Relaxed structures from a DFT study of interstitial Cu at the 90° Shockley partial in Si (Fd-3m)

They can include metastable forms and reference structures, such as a clean host or a free molecule. Learned potentials proposed many of the starting structures, and made any amorphous part.

The defect in the dipole's cell (CuSi576, charge -1), relaxed in r2SCAN:
577
Lattice="18.8602 -18.9094 0.0129 21.0645 18.9094 -0.0214 0 0 15.3992" pbc="T T T"
Si 19.637 -16.152 0.018
Si 21.826 -15.35 0.02
Si 15.065 -13.001 0.014
Si 21.735 -12.993 0.015
Si 17.285 -12.209 0.017
Si 23.92 -12.162 0.013
Si 10.558 -9.852 0.016
Si 17.253 -9.845 0.013
Si 23.895 -9.821 0.01
Si 19.477 -9.064 0.013
Si 19.504 -6.708 0.013
Si 26.121 -6.697 0.002
Si 8.261 -5.882 0.011
Si 15.07 -5.894 0.007
Si 21.726 -5.922 0.011
Si 28.333 -5.926 0.023
Si 21.825 -3.573 0.011
Si 28.378 -3.58 0.035
Si 15.17 -3.531 0.007
Si 3.678 -2.758 0.02
Si 17.44 -2.759 0.007
Si 24.046 -2.788 0.007
Si 17.741 -0.412 0.015
Si 1.079 0.395 0.029
Si 19.975 0.396 -0.003
Si 20.27 2.743 0.01
Si 34.003 2.701 0.011
Si 7.34 2.79 0.003
Si 13.748 2.892 0.019
Si 22.521 3.537 0.009
Si 36.214 3.544 0.001
Si 15.959 3.6 0.01
Si 16.019 5.936 0.011
Si 22.628 5.896 0.006
Si 29.38 5.881 0.025
Si 18.231 6.705 0.005
Si 24.87 6.676 0.008
Si 31.624 6.667 -0.001
Si 24.898 9.044 0.005
Si 11.641 9.063 -0.008
Si 18.25 9.051 0.006
Si 13.849 9.821 0.026
Si 20.458 9.844 0
Si 27.131 9.832 0.015
Si 20.422 12.201 -0.004
Si 27.105 12.206 0.002
Si 16.021 12.931 -0.009
Si 22.631 12.993 -0.004
Si 22.535 15.352 -0.007
Si 18.103 16.13 -0.011
Si 30.592 -2.85 0.148
Si 3.345 -0.399 0.081
Si 7.629 0.427 0.073
Si 29.334 3.481 0.062
Si 13.825 12.154 0.057
Si 13.352 0.61 0.265
Si 31.12 -0.601 0.646
Si 11.137 0.616 1.256
Si 33.331 -0.607 1.658
Si 11.721 -3.425 1.808
Si 10.58 2.867 1.761
Si 16.317 -16.149 1.939
Si 18.519 -15.348 1.943
Si 18.418 -12.992 1.939
Si 25.023 -12.96 1.924
Si 13.897 -12.25 1.938
Si 20.625 -12.203 1.938
Si 13.893 -9.859 1.93
Si 20.591 -9.848 1.934
Si 27.184 -9.818 1.908
Si 16.13 -9.063 1.94
Si 29.402 -9.093 1.927
Si 9.432 -9.039 1.942
Si 22.798 -9.048 1.936
Si 29.394 -6.773 1.933
Si 16.164 -6.688 1.943
Si 22.823 -6.701 1.934
Si 9.437 -6.636 1.932
Si 18.408 -5.911 1.939
Si 25.037 -5.918 1.928
Si 11.687 -5.823 1.87
Si 25.121 -3.569 1.929
Si 4.833 -3.535 1.949
Si 18.514 -3.548 1.944
Si 33.744 -2.896 1.924
Si 20.76 -2.755 1.933
Si 14.057 -2.703 1.911
Si 21.028 -0.4 1.923
Si 27.571 -0.43 1.882
Si 23.281 0.385 1.887
Si 37.708 0.401 1.914
Si 16.974 2.75 1.939
Si 23.623 2.727 1.925
Si 4.074 2.76 1.935
Si 32.731 3.395 1.93
Si 19.201 3.54 1.936
Si 25.918 3.486 1.923
Si 6.226 3.607 1.906
Si 12.715 3.729 1.923
Si 32.724 5.809 1.92
Si 19.304 5.895 1.931
Si 25.997 5.864 1.921
Si 12.736 6.036 1.932
Si 14.953 6.735 1.936
Si 21.529 6.691 1.929
Si 8.341 6.768 1.863
Si 28.266 9.034 1.94
Si 14.954 9.062 1.947
Si 21.559 9.052 1.928
Si 17.155 9.841 1.931
Si 23.784 9.844 1.926
Si 17.118 12.183 1.929
Si 23.757 12.209 1.924
Si 19.309 12.984 1.923
Si 25.98 13.009 1.927
Si 19.21 15.335 1.915
Si 21.395 16.141 1.916
Si 21.079 18.5 1.926
Si 31.588 -6.009 2.016
Si 27.332 -2.786 1.956
Si 7.057 -2.706 1.957
Si 14.533 -0.376 2.011
Si 4.477 0.413 2.001
Si 16.751 0.396 1.965
Si 30.388 2.66 2.031
Si 28.25 6.642 1.966
Si 31.568 -3.683 2.081
Si 6.791 -0.34 2.108
Si 29.772 0.356 2.289
Si 11.237 -0.342 3.465
Si 34.247 0.336 3.674
Si 9.469 3.683 3.696
Si 26.086 -9.07 3.841
Si 12.775 -9.031 3.847
Si 12.792 -6.633 3.826
Si 10.66 -2.648 3.755
Si 24.284 -0.412 3.831
Si 36.561 -0.419 3.782
Si 1.101 0.403 3.847
Si 26.495 0.37 3.785
Si 33.982 2.704 3.827
Si 13.689 2.781 3.83
Si 22.527 3.535 3.848
Si 36.206 3.531 3.835
Si 22.635 5.898 3.85
Si 9.45 6.008 3.765
Si 24.882 6.68 3.843
Si 24.914 9.057 3.846
Si 20.414 12.19 3.848
Si 27.147 12.256 3.849
Si 22.621 12.983 3.846
Si 22.518 15.34 3.841
Si 18.104 16.143 3.836
Si 19.643 -16.148 3.869
Si 21.83 -15.344 3.871
Si 15.061 -13.012 3.858
Si 21.732 -12.994 3.863
Si 17.285 -12.216 3.862
Si 23.924 -12.196 3.859
Si 10.548 -9.869 3.863
Si 17.258 -9.851 3.86
Si 23.886 -9.853 3.857
Si 19.483 -9.064 3.86
Si 19.515 -6.705 3.859
Si 26.086 -6.743 3.852
Si 28.3 -6.035 3.854
Si 15.051 -5.873 3.866
Si 21.738 -5.909 3.857
Si 8.324 -5.802 3.865
Si 28.319 -3.726 3.861
Si 21.84 -3.555 3.854
Si 34.812 -3.612 3.877
Si 15.126 -3.497 3.872
Si 8.311 -3.388 3.855
Si 3.654 -2.767 3.865
Si 24.065 -2.764 3.851
Si 17.416 -2.749 3.87
Si 3.333 -0.407 3.871
Si 17.718 -0.401 3.93
Si 13.434 0.424 3.903
Si 19.985 0.392 3.881
Si 20.278 2.743 3.858
Si 26.989 2.696 3.882
Si 7.295 2.893 3.858
Si 15.908 3.548 3.859
Si 29.36 5.825 3.914
Si 15.998 5.9 3.86
Si 31.609 6.637 3.854
Si 18.214 6.681 3.855
Si 11.643 6.773 3.853
Si 18.24 9.032 3.852
Si 11.636 9.094 3.859
Si 13.855 9.816 3.877
Si 20.448 9.833 3.852
Si 27.151 9.864 3.856
Si 13.836 12.139 3.906
Si 16.016 12.954 3.861
Si 30.454 -2.861 4.012
Si 29.323 3.428 3.98
Si 7.704 0.602 4.125
Si 29.894 -0.607 4.51
Si 9.908 0.607 5.125
Si 27.689 -0.612 5.524
Si 10.447 2.851 5.629
Si 11.711 -3.435 5.741
Si 33.41 -0.431 5.709
Si 37.691 0.393 5.703
Si 8.356 6.748 5.716
Si 21.098 18.508 5.742
Si 16.296 -16.157 5.786
Si 18.504 -15.359 5.792
Si 18.41 -13 5.79
Si 25.022 -12.945 5.798
Si 13.937 -12.208 5.784
Si 20.619 -12.21 5.79
Si 20.584 -9.854 5.788
Si 13.912 -9.832 5.771
Si 27.191 -9.828 5.762
Si 16.147 -9.051 5.783
Si 22.791 -9.061 5.782
Si 29.396 -9.062 5.795
Si 9.431 -9.046 5.79
Si 16.177 -6.684 5.78
Si 22.811 -6.714 5.784
Si 29.39 -6.739 5.802
Si 9.435 -6.646 5.787
Si 31.595 -5.998 5.839
Si 18.421 -5.91 5.784
Si 25.022 -5.943 5.778
Si 11.681 -5.832 5.765
Si 4.817 -3.551 5.781
Si 18.529 -3.552 5.783
Si 25.082 -3.607 5.782
Si 27.292 -2.894 5.771
Si 20.777 -2.756 5.783
Si 33.697 -2.795 5.78
Si 7.027 -2.709 5.772
Si 14.018 -2.697 5.821
Si 21.061 -0.407 5.796
Si 4.318 0.407 5.822
Si 23.298 0.4 5.779
Si 16.959 2.744 5.788
Si 23.605 2.748 5.783
Si 4.078 2.771 5.783
Si 19.196 3.532 5.781
Si 25.876 3.527 5.784
Si 32.855 3.507 5.787
Si 6.235 3.629 5.801
Si 12.661 3.583 5.756
Si 12.704 5.928 5.764
Si 19.301 5.891 5.779
Si 25.977 5.892 5.78
Si 32.782 5.881 5.775
Si 14.919 6.69 5.784
Si 21.529 6.682 5.776
Si 28.231 6.667 5.808
Si 14.938 9.029 5.796
Si 21.558 9.043 5.775
Si 28.26 9.052 5.787
Si 17.146 9.812 5.776
Si 23.783 9.831 5.772
Si 17.119 12.154 5.77
Si 23.751 12.197 5.768
Si 19.305 12.983 5.77
Si 25.971 12.995 5.771
Si 19.213 15.341 5.763
Si 21.401 16.144 5.766
Si 31.568 -3.673 5.886
Si 6.527 -0.374 5.884
Si 16.588 0.403 5.852
Si 30.632 2.68 5.887
Si 14.267 -0.335 5.95
Si 31.223 0.368 6.161
Si 9.814 -0.373 7.311
Si 26.77 0.335 7.543
Si 10.409 -2.681 7.598
Si 24.449 -0.412 7.647
Si 34.511 0.37 7.6
Si 9.465 3.675 7.589
Si 9.441 5.998 7.643
Si 19.638 -16.151 7.718
Si 21.827 -15.349 7.719
Si 15.069 -12.997 7.715
Si 21.736 -12.992 7.715
Si 17.29 -12.204 7.717
Si 23.921 -12.162 7.713
Si 10.55 -9.864 7.718
Si 17.259 -9.839 7.714
Si 23.895 -9.82 7.71
Si 12.784 -9.052 7.699
Si 19.484 -9.055 7.713
Si 26.103 -9.038 7.688
Si 12.814 -6.667 7.677
Si 19.515 -6.695 7.714
Si 26.121 -6.698 7.703
Si 8.26 -5.883 7.711
Si 15.069 -5.898 7.708
Si 21.742 -5.904 7.711
Si 28.333 -5.929 7.725
Si 28.375 -3.583 7.735
Si 34.806 -3.637 7.678
Si 8.185 -3.509 7.699
Si 15.169 -3.532 7.707
Si 21.849 -3.546 7.713
Si 3.678 -2.757 7.72
Si 17.442 -2.76 7.709
Si 24.082 -2.753 7.707
Si 17.743 -0.411 7.718
Si 36.721 -0.413 7.661
Si 1.08 0.395 7.728
Si 19.983 0.392 7.703
Si 20.267 2.741 7.71
Si 27.024 2.695 7.671
Si 34.011 2.705 7.715
Si 7.34 2.79 7.702
Si 13.747 2.893 7.719
Si 29.33 3.437 7.744
Si 22.517 3.538 7.711
Si 36.221 3.547 7.704
Si 15.958 3.601 7.71
Si 29.363 5.833 7.721
Si 16.019 5.936 7.71
Si 22.624 5.897 7.707
Si 31.61 6.645 7.7
Si 11.646 6.741 7.684
Si 18.231 6.704 7.705
Si 24.867 6.678 7.708
Si 24.896 9.045 7.704
Si 11.64 9.064 7.692
Si 18.25 9.05 7.704
Si 13.849 9.819 7.721
Si 20.458 9.844 7.699
Si 27.13 9.831 7.713
Si 13.826 12.15 7.747
Si 20.422 12.2 7.695
Si 27.104 12.206 7.701
Si 16.019 12.937 7.686
Si 22.631 12.992 7.695
Si 22.535 15.351 7.692
Si 18.102 16.131 7.686
Si 30.591 -2.856 7.85
Si 3.346 -0.399 7.78
Si 7.629 0.427 7.772
Si 13.349 0.611 7.966
Si 31.131 -0.61 8.347
Si 11.136 0.616 8.957
Si 33.332 -0.611 9.357
Si 11.721 -3.425 9.507
Si 10.58 2.867 9.461
Si 16.32 -16.148 9.641
Si 18.521 -15.347 9.644
Si 18.42 -12.991 9.639
Si 25.023 -12.96 9.624
Si 13.896 -12.254 9.638
Si 20.628 -12.2 9.638
Si 13.892 -9.862 9.632
Si 20.594 -9.844 9.635
Si 27.183 -9.819 9.609
Si 16.13 -9.064 9.641
Si 29.4 -9.092 9.629
Si 9.432 -9.04 9.645
Si 22.802 -9.042 9.636
Si 29.393 -6.771 9.637
Si 16.165 -6.688 9.644
Si 22.83 -6.692 9.636
Si 9.436 -6.636 9.631
Si 18.411 -5.91 9.641
Si 25.045 -5.907 9.629
Si 11.687 -5.824 9.571
Si 25.136 -3.555 9.635
Si 4.832 -3.534 9.649
Si 18.518 -3.547 9.645
Si 33.748 -2.901 9.622
Si 20.769 -2.755 9.637
Si 14.057 -2.703 9.611
Si 21.054 -0.405 9.622
Si 27.602 -0.418 9.593
Si 23.326 0.387 9.579
Si 37.708 0.401 9.611
Si 23.628 2.736 9.625
Si 4.074 2.76 9.634
Si 16.974 2.751 9.64
Si 32.728 3.387 9.633
Si 19.202 3.54 9.638
Si 25.917 3.494 9.621
Si 6.226 3.607 9.606
Si 12.714 3.729 9.623
Si 32.721 5.803 9.623
Si 19.304 5.895 9.631
Si 25.994 5.87 9.622
Si 12.736 6.036 9.632
Si 14.952 6.736 9.636
Si 21.529 6.691 9.632
Si 8.341 6.768 9.564
Si 28.267 9.034 9.637
Si 14.954 9.063 9.645
Si 21.559 9.052 9.628
Si 17.155 9.841 9.628
Si 23.783 9.843 9.627
Si 17.118 12.183 9.623
Si 23.756 12.208 9.624
Si 19.309 12.984 9.621
Si 25.979 13.009 9.626
Si 19.209 15.335 9.612
Si 21.395 16.14 9.614
Si 21.08 18.5 9.624
Si 31.593 -6.028 9.71
Si 27.352 -2.776 9.665
Si 7.057 -2.706 9.657
Si 14.532 -0.375 9.711
Si 4.477 0.413 9.701
Si 16.75 0.397 9.665
Si 30.381 2.657 9.731
Si 28.252 6.639 9.658
Si 31.581 -3.709 9.765
Si 6.791 -0.34 9.808
Si 29.804 0.349 10.002
Si 11.236 -0.342 11.165
Si 34.25 0.331 11.373
Si 9.469 3.683 11.396
Si 26.087 -9.066 11.542
Si 12.777 -9.027 11.548
Si 12.794 -6.631 11.526
Si 10.66 -2.648 11.455
Si 24.305 -0.414 11.54
Si 36.563 -0.42 11.48
Si 1.099 0.402 11.546
Si 26.511 0.387 11.491
Si 33.978 2.696 11.53
Si 13.689 2.781 11.529
Si 36.202 3.526 11.536
Si 9.45 6.008 11.465
Si 24.884 6.682 11.548
Si 24.914 9.057 11.547
Si 20.413 12.19 11.547
Si 27.147 12.255 11.546
Si 22.62 12.982 11.546
Si 22.517 15.339 11.54
Si 18.106 16.142 11.535
Si 19.644 -16.148 11.569
Si 21.83 -15.344 11.571
Si 15.06 -13.016 11.559
Si 21.732 -12.993 11.563
Si 17.283 -12.218 11.562
Si 23.925 -12.194 11.559
Si 10.552 -9.866 11.565
Si 17.258 -9.853 11.56
Si 23.888 -9.851 11.557
Si 19.482 -9.065 11.56
Si 19.516 -6.707 11.56
Si 26.089 -6.737 11.554
Si 28.301 -6.024 11.559
Si 15.053 -5.871 11.566
Si 21.738 -5.909 11.56
Si 8.324 -5.802 11.565
Si 28.332 -3.713 11.574
Si 21.844 -3.558 11.56
Si 34.819 -3.624 11.57
Si 15.128 -3.495 11.572
Si 8.311 -3.388 11.555
Si 3.653 -2.767 11.564
Si 24.069 -2.763 11.557
Si 17.418 -2.747 11.569
Si 3.332 -0.407 11.571
Si 17.725 -0.399 11.624
Si 13.433 0.424 11.603
Si 19.995 0.39 11.577
Si 20.282 2.741 11.56
Si 26.99 2.707 11.581
Si 7.295 2.892 11.558
Si 15.908 3.55 11.56
Si 22.533 3.533 11.554
Si 29.367 5.842 11.609
Si 15.997 5.902 11.56
Si 22.638 5.897 11.552
Si 31.612 6.644 11.555
Si 18.213 6.683 11.554
Si 11.642 6.773 11.553
Si 18.24 9.033 11.551
Si 11.636 9.093 11.56
Si 13.856 9.813 11.578
Si 20.448 9.833 11.553
Si 27.152 9.863 11.555
Si 13.838 12.135 11.607
Si 16.02 12.946 11.557
Si 30.489 -2.894 11.7
Si 29.313 3.45 11.668
Si 7.704 0.602 11.824
Si 29.954 -0.647 12.18
Si 9.908 0.607 12.825
Si 27.738 -0.555 13.23
Si 10.447 2.851 13.329
Si 11.712 -3.433 13.44
Si 33.443 -0.459 13.41
Si 37.689 0.391 13.404
Si 8.356 6.748 13.415
Si 21.097 18.507 13.442
Si 16.294 -16.159 13.485
Si 18.502 -15.36 13.492
Si 18.409 -13.001 13.49
Si 25.022 -12.945 13.497
Si 13.934 -12.211 13.483
Si 20.619 -12.21 13.489
Si 20.584 -9.855 13.487
Si 13.912 -9.834 13.471
Si 27.191 -9.828 13.461
Si 16.144 -9.052 13.482
Si 22.792 -9.059 13.481
Si 29.397 -9.062 13.495
Si 9.432 -9.042 13.49
Si 16.177 -6.686 13.479
Si 22.815 -6.712 13.485
Si 29.392 -6.739 13.503
Si 9.437 -6.643 13.486
Si 31.6 -6.004 13.543
Si 18.418 -5.912 13.483
Si 25.026 -5.931 13.479
Si 11.683 -5.829 13.464
Si 4.817 -3.552 13.48
Si 18.527 -3.554 13.481
Si 25.096 -3.592 13.486
Si 27.308 -2.855 13.482
Si 20.771 -2.758 13.483
Si 33.717 -2.815 13.48
Si 7.027 -2.709 13.471
Si 14.019 -2.696 13.52
Si 21.061 -0.41 13.495
Si 4.317 0.407 13.522
Si 16.592 0.404 13.548
Si 23.29 0.393 13.477
Si 16.962 2.745 13.487
Si 23.614 2.739 13.487
Si 4.078 2.771 13.483
Si 19.198 3.534 13.48
Si 25.879 3.53 13.483
Si 32.842 3.498 13.485
Si 6.235 3.629 13.501
Si 12.661 3.582 13.456
Si 12.704 5.928 13.463
Si 19.302 5.893 13.479
Si 25.986 5.894 13.483
Si 32.78 5.879 13.474
Si 14.918 6.691 13.486
Si 21.531 6.683 13.477
Si 28.237 6.678 13.506
Si 14.937 9.031 13.499
Si 21.559 9.044 13.475
Si 28.261 9.057 13.487
Si 17.146 9.811 13.476
Si 23.784 9.831 13.474
Si 17.12 12.152 13.471
Si 23.751 12.197 13.469
Si 19.305 12.983 13.471
Si 25.972 12.993 13.471
Si 19.213 15.341 13.464
Si 21.401 16.144 13.466
Si 31.583 -3.681 13.592
Si 6.526 -0.375 13.584
Si 14.27 -0.335 13.648
Si 30.591 2.681 13.573
Si 31.245 0.359 13.841
Cu 28.916 1.116 14.608
Si 9.815 -0.373 15.011
Si 10.41 -2.68 15.297
Si 26.672 0.329 15.257
Si 34.512 0.368 15.303
Si 9.465 3.675 15.289
Si 9.441 5.998 15.342
Si 12.789 -9.043 15.397
Si 26.102 -9.037 15.386
Si 12.819 -6.662 15.375
Si 34.81 -3.645 15.387
Si 8.187 -3.509 15.399
Si 24.365 -0.465 15.367
Si 36.721 -0.415 15.365
Si 27.029 2.698 15.366
Si 11.646 6.74 15.383
